Relaxed structures from a DFT study of the (41-51) twin boundary in WC-type WC

They can include metastable forms and reference structures, such as a clean host or a free molecule. Learned potentials proposed many of the starting structures, and made any amorphous part.

One form of the boundary (44 C and 44 W atoms), relaxed in r2SCAN:
88
Lattice="4.0651 0 0 1.2611 9.4847 0 0 0 24.1997" pbc="T T T"
W 1.254 8.351 0.126
C 1.195 6.172 0.376
W 2.085 0.812 0.681
C 3.282 8.129 0.941
W 4.169 2.759 1.202
C 4.112 0.589 1.51
W 2.178 4.729 1.704
C 2.15 2.53 2.013
W 4.267 6.701 2.26
C 4.209 4.511 2.485
W 2.297 8.659 2.865
C 2.206 6.495 3.05
W 3.139 1.121 3.447
C 4.319 8.427 3.689
W 1.146 3.05 3.878
C 1.166 0.888 4.245
W 3.194 5.033 4.294
C 3.17 2.896 4.728
C 1.164 4.823 4.965
W 1.235 6.941 4.959
W 3.3 8.804 5.579
C 3.299 6.699 5.76
W 4.183 3.736 6.453
W 2.105 1.85 6.632
C 4.134 5.867 6.615
C 2.134 3.876 7.24
W 1.258 9.31 7.33
C 4.123 1.911 7.574
W 3.238 7.332 7.944
C 2.033 0.015 8.042
W 1.148 5.379 8.462
C 1.214 7.585 8.697
W 3.125 3.391 9.022
C 3.169 5.586 9.282
W 1.051 1.435 9.49
C 1.102 3.618 9.808
W 4.29 8.986 10.051
C 3.084 1.656 10.323
W 2.204 7.03 10.613
C 2.259 9.211 10.864
W 4.186 5.065 11.142
C 4.234 7.261 11.414
W 2.095 3.094 11.681
C 2.152 5.288 11.94
W 4.073 1.134 12.226
C 4.132 3.313 12.476
W 3.241 8.673 12.781
C 2.044 1.356 13.041
W 1.157 6.725 13.302
C 1.214 8.896 13.609
W 3.148 4.756 13.804
C 3.176 6.955 14.113
W 1.059 2.784 14.359
C 1.117 4.973 14.585
W 3.029 0.826 14.964
C 3.12 2.989 15.15
W 2.187 8.364 15.547
C 1.007 1.058 15.788
W 4.18 6.434 15.978
C 4.16 8.597 16.345
W 2.132 4.451 16.394
C 2.156 6.588 16.828
W 4.091 2.544 17.059
C 4.163 4.661 17.065
W 2.026 0.681 17.679
C 2.027 2.785 17.86
W 1.143 5.749 18.553
C 1.192 3.618 18.715
W 3.222 7.634 18.732
C 3.192 5.609 19.34
W 4.068 0.175 19.43
C 1.204 7.573 19.674
W 2.088 2.153 20.044
C 3.293 9.469 20.142
W 4.178 4.106 20.561
C 4.112 1.899 20.796
W 2.201 6.094 21.122
C 2.157 3.899 21.382
W 4.275 8.05 21.589
C 4.224 5.867 21.908
W 1.036 0.499 22.151
C 2.242 7.829 22.423
W 3.122 2.454 22.712
C 3.068 0.273 22.964
W 1.141 4.42 23.242
C 1.092 2.224 23.514
W 3.231 6.391 23.781
C 3.174 4.197 24.04

One form of the boundary (46 C and 46 W atoms), relaxed in r2SCAN:
92
Lattice="4.0651 0 0 1.2611 9.4847 0 0 0 25.4833" pbc="T T T"
W 1.282 8.29 0.135
C 1.224 6.108 0.386
W 2.111 0.771 0.679
C 3.314 8.068 0.936
W 4.196 2.732 1.209
C 0.075 0.545 1.483
W 2.215 4.686 1.736
C 2.164 2.512 2.022
W 4.302 6.643 2.285
C 4.249 4.461 2.543
W 2.321 8.59 2.827
C 2.257 6.426 3.096
W 3.148 1.075 3.362
C 4.343 8.365 3.651
W 1.18 3.057 3.924
C 1.134 0.838 4.163
W 3.249 4.976 4.407
C 3.258 2.872 4.734
W 1.29 6.9 4.987
C 1.164 4.78 5.168
W 3.388 8.875 5.535
C 3.369 6.681 5.826
W 4.149 1.277 5.945
C 1.362 8.642 6.187
W 4.186 3.825 6.821
C 3.601 5.973 7.083
W 2.07 1.833 7.564
C 2.125 3.899 7.726
W 5.273 9.303 8.14
C 4.093 1.999 8.249
W 3.19 7.37 8.556
C 2 0.079 8.869
W 1.124 5.401 9.019
C 1.156 7.534 9.359
W 3.115 3.465 9.602
C 3.153 5.634 9.868
W 1.023 1.499 10.188
C 1.085 3.707 10.411
W 4.253 9.015 10.75
C 3.056 1.729 10.982
W 2.173 7.056 11.249
C 2.223 9.242 11.539
W 4.156 5.109 11.773
C 4.207 7.284 12.067
W 2.069 3.155 12.319
C 2.123 5.331 12.585
W 4.044 1.194 12.877
C 4.102 3.377 13.127
W 3.215 8.714 13.421
C 2.012 1.417 13.678
W 1.13 6.753 13.95
C 5.251 8.94 14.225
W 3.112 4.799 14.478
C 3.162 6.973 14.763
W 1.024 2.841 15.026
C 1.077 5.024 15.285
W 3.005 0.895 15.569
C 3.07 3.059 15.838
W 2.178 8.41 16.104
C 0.983 1.12 16.393
W 4.146 6.428 16.665
C 4.192 8.647 16.904
W 2.077 4.509 17.149
C 2.069 6.613 17.476
W 4.036 2.584 17.728
C 4.162 4.704 17.91
W 1.938 0.609 18.277
C 1.957 2.804 18.567
W 1.177 8.207 18.687
C 3.964 0.842 18.929
W 1.14 5.66 19.563
C 1.725 3.512 19.824
W 3.256 7.651 20.305
C 3.202 5.586 20.468
W 0.053 0.182 20.882
C 1.233 7.486 20.991
W 2.136 2.114 21.298
C 3.326 9.405 21.611
W 4.202 4.084 21.761
C 4.171 1.951 22.101
W 2.211 6.02 22.344
C 2.173 3.851 22.61
W 4.304 7.986 22.93
C 4.242 5.778 23.152
W 1.074 0.469 23.492
C 2.27 7.756 23.724
W 3.153 2.428 23.99
C 3.103 0.243 24.281
W 1.17 4.376 24.515
C 1.119 2.201 24.808
W 3.257 6.33 25.061
C 3.203 4.154 25.327

One form of the boundary (94 C and 94 W atoms), relaxed in r2SCAN:
188
Lattice="8.1301 0 0 1.2611 9.4847 0 0 0 26.0872" pbc="T T T"
W 1.196 8.372 0.134
W 5.258 8.373 0.131
C 1.139 6.194 0.397
C 5.204 6.194 0.395
W 2.026 0.849 0.701
W 6.09 0.849 0.698
C 7.292 8.149 0.931
C 3.223 8.151 0.936
W 8.184 2.805 1.246
W 4.116 2.809 1.253
C 4.052 0.632 1.502
C 8.12 0.623 1.508
W 2.134 4.76 1.773
W 6.196 4.758 1.76
C 2.084 2.585 2.069
C 6.149 2.585 2.067
W 4.201 6.721 2.27
W 8.279 6.719 2.28
C 4.168 4.536 2.598
C 8.243 4.528 2.563
W 2.228 8.679 2.838
W 6.306 8.687 2.815
C 6.237 6.505 3.043
C 2.166 6.496 3.11
W 3.073 1.166 3.416
W 7.136 1.158 3.413
C 4.238 8.49 3.606
C 8.324 8.455 3.644
W 1.103 3.123 3.984
W 5.183 3.127 3.993
C 1.044 0.923 4.221
C 5.113 0.927 4.213
W 7.238 5.05 4.413
W 3.171 5.044 4.472
C 3.215 2.929 4.827
C 7.267 2.899 4.784
W 5.238 7.047 4.851
W 1.161 7.005 4.967
C 1.094 4.849 5.232
C 5.178 4.89 5.277
C 7.239 6.85 5.498
W 7.332 8.931 5.531
W 3.277 8.969 5.522
C 3.188 6.828 5.671
W 4.115 1.304 6.084
W 8.171 1.321 6.09
C 5.28 8.723 6.204
C 1.226 8.697 6.277
W 4.177 3.809 7.029
W 8.348 3.904 6.986
W 6.323 5.81 6.994
C 3.355 6.61 7.039
C 4.325 5.85 7.7
W 2.095 1.772 7.788
W 6.171 1.797 7.767
C 8.232 5.821 7.755
C 2.196 3.835 7.985
C 6.235 3.883 7.963
W 1.311 9.224 8.322
W 5.395 9.195 8.325
C 4.134 1.905 8.469
C 8.202 1.915 8.484
W 3.317 7.281 8.977
W 7.38 7.291 8.964
C 6.166 0.015 9.088
C 3.353 9.473 9.108
W 1.222 5.326 9.39
W 5.261 5.33 9.481
C 1.294 7.516 9.698
C 5.345 7.523 9.729
W 3.185 3.37 9.887
W 7.254 3.373 9.91
C 3.235 5.548 10.258
C 7.317 5.55 10.269
W 5.172 1.419 10.45
W 1.103 1.414 10.459
C 1.154 3.594 10.725
C 5.222 3.575 10.74
W 4.345 8.953 11.047
W 8.415 8.952 11.045
C 7.201 1.65 11.269
C 3.14 1.654 11.262
W 2.254 6.99 11.606
W 6.322 6.989 11.607
C 2.313 9.181 11.84
C 6.384 9.182 11.84
W 4.234 5.023 12.122
W 8.306 5.026 12.116
C 4.289 7.209 12.407
C 8.357 7.214 12.404
W 2.153 3.069 12.625
W 6.22 3.067 12.63
C 2.202 5.247 12.926
C 6.268 5.246 12.933
W 4.133 1.112 13.174
W 8.195 1.113 13.178
C 4.188 3.291 13.439
C 8.252 3.291 13.441
W 3.301 8.636 13.742
W 7.365 8.636 13.745
C 2.099 1.336 13.975
C 6.169 1.334 13.98
W 1.207 6.679 14.289
W 5.276 6.676 14.297
C 5.339 8.853 14.545
C 1.271 8.862 14.552
W 3.195 4.727 14.803
W 7.257 4.724 14.817
C 3.242 6.9 15.11
C 7.307 6.9 15.113
W 1.112 2.766 15.324
W 5.19 2.764 15.313
C 5.223 4.949 15.642
C 1.148 4.957 15.607
W 3.086 0.798 15.859
W 7.163 0.806 15.882
C 3.154 2.98 16.086
C 7.225 2.989 16.153
W 2.255 8.327 16.457
W 6.318 8.319 16.459
C 5.153 0.995 16.65
C 1.067 1.03 16.688
W 4.208 6.358 17.037
W 8.288 6.362 17.027
C 4.279 8.558 17.257
C 8.347 8.562 17.265
W 2.153 4.434 17.457
W 6.22 4.441 17.515
C 2.125 6.586 17.827
W 4.154 2.438 17.895
C 6.176 6.556 17.87
W 8.231 2.479 18.011
C 4.213 4.594 18.321
C 8.297 4.636 18.276
C 2.152 2.635 18.542
W 6.115 0.515 18.565
W 2.059 0.554 18.574
C 6.203 2.657 18.715
W 1.221 8.164 19.133
W 5.276 8.181 19.128
C 4.111 0.762 19.248
C 8.165 0.788 19.32
W 3.068 3.675 20.038
W 1.043 5.58 20.029
C 6.036 2.875 20.082
W 5.215 5.676 20.073
C 5.066 3.635 20.744
C 1.16 3.664 20.799
W 3.22 7.688 20.811
W 7.297 7.713 20.832
C 3.156 5.601 21.007
C 7.195 5.65 21.029
W 3.997 0.289 21.368
W 8.081 0.261 21.366
C 1.189 7.57 21.528
C 5.258 7.58 21.512
W 2.011 2.194 22.007
W 6.074 2.203 22.02
C 3.225 9.469 22.132
C 6.038 0.012 22.152
W 8.169 4.159 22.433
W 4.131 4.154 22.524
C 8.097 1.969 22.742
C 4.046 1.962 22.773
W 6.207 6.115 22.93
W 2.137 6.112 22.953
C 2.074 3.935 23.312
C 6.156 3.937 23.301
W 4.22 8.066 23.493
W 8.288 8.071 23.503
C 4.169 5.91 23.784
C 8.237 5.891 23.769
W 0.976 0.533 24.089
W 5.046 0.532 24.091
C 2.191 7.835 24.312
C 6.251 7.83 24.305
W 7.137 2.495 24.649
W 3.069 2.496 24.651
C 3.007 0.303 24.883
C 7.078 0.304 24.883
W 1.085 4.459 25.16
W 5.157 4.462 25.166
C 1.034 2.27 25.447
C 5.102 2.275 25.45
W 3.171 6.418 25.673
W 7.238 6.416 25.669
C 3.123 4.239 25.977
C 7.189 4.237 25.97

One form of the boundary (44 C and 44 W atoms), relaxed in r2SCAN:
88
Lattice="4.0651 0 0 1.2611 9.4847 0 0 0 24.6513" pbc="T T T"
C 4.276 3.18 0.107
W 2.349 7.324 0.378
C 2.291 5.147 0.642
W 4.427 9.27 0.929
C 4.389 7.091 1.192
W 1.188 1.747 1.467
C 2.388 9.041 1.743
W 3.279 3.714 1.971
C 3.224 1.531 2.271
W 1.331 5.69 2.551
C 1.252 3.497 2.782
W 3.401 7.597 3.105
C 3.405 5.425 3.243
W 0.11 0.117 3.624
C 1.399 7.407 3.918
C 3.39 9.468 4.149
W 2.176 2.098 4.193
W 4.198 4.035 4.616
C 4.225 1.963 4.987
C 2.106 3.83 5.407
W 3.165 8.667 5.909
W 1.003 6.684 6.114
C 5.209 8.788 6.563
W 3.086 4.765 6.909
C 3.073 6.86 7.029
W 1.029 2.794 7.118
C 1.019 4.978 7.607
W 2.998 0.796 7.822
C 3.05 2.958 8.041
W 2.127 8.329 8.425
C 0.969 1.054 8.581
W 4.12 6.387 8.965
C 4.174 8.581 9.213
W 2.041 4.43 9.483
C 2.087 6.605 9.763
W 4.033 2.461 9.967
C 4.073 4.64 10.28
W 1.938 0.522 10.533
C 1.994 2.693 10.793
W 1.107 8.047 11.102
C 3.974 0.749 11.343
W 3.088 6.08 11.635
C 3.144 8.274 11.905
W 0.997 4.112 12.158
C 1.05 6.305 12.432
W 2.977 2.161 12.703
C 3.035 4.338 12.967
W 0.899 0.215 13.254
C 0.937 2.394 13.518
W 4.138 7.738 13.792
C 2.938 0.443 14.068
W 2.047 5.771 14.296
C 2.102 7.954 14.597
W 3.995 3.794 14.877
C 4.075 5.988 15.108
W 1.925 1.888 15.431
C 1.921 4.06 15.569
W 5.217 9.368 15.95
C 3.927 2.078 16.244
C 1.936 0.017 16.474
W 3.15 7.386 16.518
W 1.128 5.449 16.942
C 1.101 7.522 17.312
C 3.22 5.655 17.732
W 2.161 0.818 18.235
W 4.323 2.801 18.439
C 0.118 0.697 18.888
W 2.24 4.719 19.235
C 2.253 2.625 19.355
W 4.297 6.691 19.444
C 4.307 4.506 19.933
W 2.329 8.689 20.148
C 2.276 6.526 20.367
W 3.2 1.156 20.751
C 4.357 8.431 20.906
W 1.206 3.098 21.291
C 1.152 0.904 21.539
W 3.286 5.055 21.809
C 3.24 2.88 22.089
W 1.294 7.024 22.293
C 1.254 4.845 22.606
W 3.388 8.962 22.859
C 3.332 6.792 23.119
W 4.219 1.437 23.428
C 1.352 8.735 23.669
W 2.239 3.405 23.96
C 2.182 1.211 24.231
W 4.329 5.373 24.484

The cleaved cell (46 C and 46 W atoms), relaxed in r2SCAN:
92
Lattice="4.0651 0 0 1.2611 9.4847 0 0 0 38.4833" pbc="T T F"
W 4.095 3.917 6.94
C 3.923 5.855 7.195
W 1.986 1.849 7.411
C 2.056 3.876 7.671
W 5.308 9.357 7.942
C 4.054 2.017 8.14
W 3.246 7.366 8.391
C 2.011 0.084 8.649
W 1.126 5.409 8.937
C 1.191 7.595 9.206
W 3.101 3.447 9.518
C 3.168 5.641 9.777
W 1.015 1.491 10.04
C 1.074 3.685 10.317
W 4.267 9.023 10.57
C 3.05 1.715 10.857
W 2.181 7.066 11.113
C 2.237 9.247 11.384
W 4.157 5.109 11.662
C 4.217 7.291 11.925
W 2.065 3.148 12.203
C 2.121 5.331 12.466
W 4.045 1.189 12.742
C 4.102 3.369 13.007
W 3.22 8.714 13.277
C 2.013 1.411 13.547
W 1.133 6.755 13.818
C 1.189 8.939 14.087
W 3.112 4.798 14.354
C 3.165 6.975 14.629
W 1.025 2.838 14.901
C 1.08 5.023 15.158
W 3.008 0.891 15.437
C 3.071 3.056 15.711
W 2.181 8.409 15.97
C 0.985 1.117 16.263
W 4.149 6.427 16.535
C 4.195 8.645 16.772
W 2.079 4.508 17.022
C 2.07 6.613 17.345
W 4.039 2.582 17.6
C 4.163 4.703 17.781
W 1.941 0.607 18.146
C 1.961 2.802 18.439
W 1.178 8.205 18.557
C 3.967 0.839 18.797
W 1.142 5.659 19.434
C 1.729 3.513 19.695
W 3.256 7.65 20.175
C 3.202 5.585 20.338
W 0.052 0.18 20.751
C 1.233 7.485 20.86
W 2.135 2.113 21.169
C 3.324 9.404 21.48
W 4.202 4.083 21.631
C 4.169 1.95 21.97
W 2.21 6.018 22.214
C 2.172 3.85 22.481
W 4.302 7.983 22.798
C 4.241 5.776 23.022
W 1.071 0.467 23.36
C 2.268 7.753 23.592
W 3.151 2.427 23.861
C 3.1 0.24 24.149
W 1.169 4.374 24.386
C 1.117 2.199 24.679
W 3.254 6.325 24.931
C 3.201 4.151 25.201
W 1.278 8.286 25.484
C 1.224 6.102 25.738
W 2.106 0.767 26.031
C 3.311 8.064 26.284
W 4.193 2.728 26.566
C 0.073 0.543 26.834
W 2.215 4.683 27.097
C 2.162 2.504 27.371
W 4.301 6.638 27.636
C 4.247 4.457 27.91
W 2.32 8.591 28.169
C 2.267 6.419 28.444
W 3.146 1.084 28.715
C 4.346 8.371 28.976
W 1.189 3.068 29.287
C 1.112 0.856 29.567
W 3.26 4.998 29.829
C 3.243 2.779 30.055
C 1.243 4.811 30.402
W 1.276 6.939 30.354
W 3.36 8.852 30.855
C 3.297 6.787 30.957
W 4.113 1.278 31.278
C 1.297 8.809 31.544

The cleaved cell (46 C and 46 W atoms, net moment 1.3 μB), relaxed in r2SCAN:
92
Lattice="4.0651 0 0 1.2611 9.4847 0 0 0 38.4833" pbc="T T F"
W 4.148 3.949 6.966
C 4.372 6.083 6.965
C 1.077 7.183 7.176
W 1.996 1.866 7.395
C 2.125 3.912 7.64
W 5.259 9.283 7.893
C 4.052 2.039 8.078
W 3.164 7.364 8.416
C 1.98 0.027 8.636
W 1.147 5.411 8.939
C 1.145 7.599 9.311
W 3.088 3.437 9.51
C 3.154 5.656 9.751
W 0.993 1.483 10.01
C 1.062 3.669 10.307
W 4.235 9.022 10.572
C 3.03 1.71 10.834
W 2.158 7.066 11.127
C 2.209 9.25 11.384
W 4.136 5.104 11.651
C 4.19 7.29 11.932
W 2.043 3.141 12.193
C 2.1 5.323 12.46
W 4.021 1.185 12.734
C 4.077 3.366 12.996
W 3.196 8.713 13.279
C 1.989 1.408 13.54
W 1.109 6.751 13.818
C 5.23 8.939 14.086
W 3.088 4.794 14.349
C 3.139 6.971 14.629
W 1 2.834 14.895
C 1.055 5.019 15.153
W 2.983 0.888 15.433
C 3.046 3.053 15.705
W 2.156 8.405 15.969
C 0.96 1.114 16.259
W 4.124 6.422 16.531
C 4.17 8.642 16.768
W 2.054 4.503 17.017
C 2.046 6.607 17.342
W 4.014 2.578 17.595
C 4.138 4.698 17.776
W 1.917 0.601 18.143
C 1.936 2.796 18.436
W 1.151 8.199 18.553
C 3.942 0.834 18.792
W 1.116 5.651 19.43
C 1.701 3.503 19.693
W 3.229 7.642 20.17
C 3.174 5.576 20.333
W 0.026 0.173 20.747
C 1.206 7.477 20.855
W 2.107 2.104 21.166
C 3.297 9.396 21.476
W 4.173 4.074 21.627
C 4.141 1.942 21.967
W 2.182 6.009 22.209
C 2.144 3.841 22.478
W 4.274 7.974 22.792
C 4.212 5.767 23.018
W 1.043 0.458 23.356
C 2.24 7.745 23.586
W 3.123 2.418 23.858
C 3.071 0.233 24.143
W 1.141 4.364 24.383
C 1.088 2.192 24.677
W 3.226 6.316 24.925
C 3.173 4.142 25.198
W 1.25 8.278 25.475
C 1.198 6.092 25.737
W 2.079 0.76 26.025
C 3.281 8.058 26.269
W 4.165 2.722 26.565
C 4.108 0.537 26.83
W 2.191 4.671 27.093
C 2.125 2.503 27.381
W 4.27 6.627 27.63
C 4.216 4.444 27.916
W 2.287 8.59 28.153
C 2.263 6.415 28.458
W 3.117 1.077 28.701
C 4.298 8.339 28.969
W 1.164 3.058 29.307
C 1.068 0.858 29.553
W 3.246 4.972 29.797
C 3.213 2.772 30.058
W 1.24 6.938 30.272
C 1.203 4.896 30.474
W 3.299 8.893 30.817
W 4.014 1.203 31.274
C 1.275 8.65 31.519
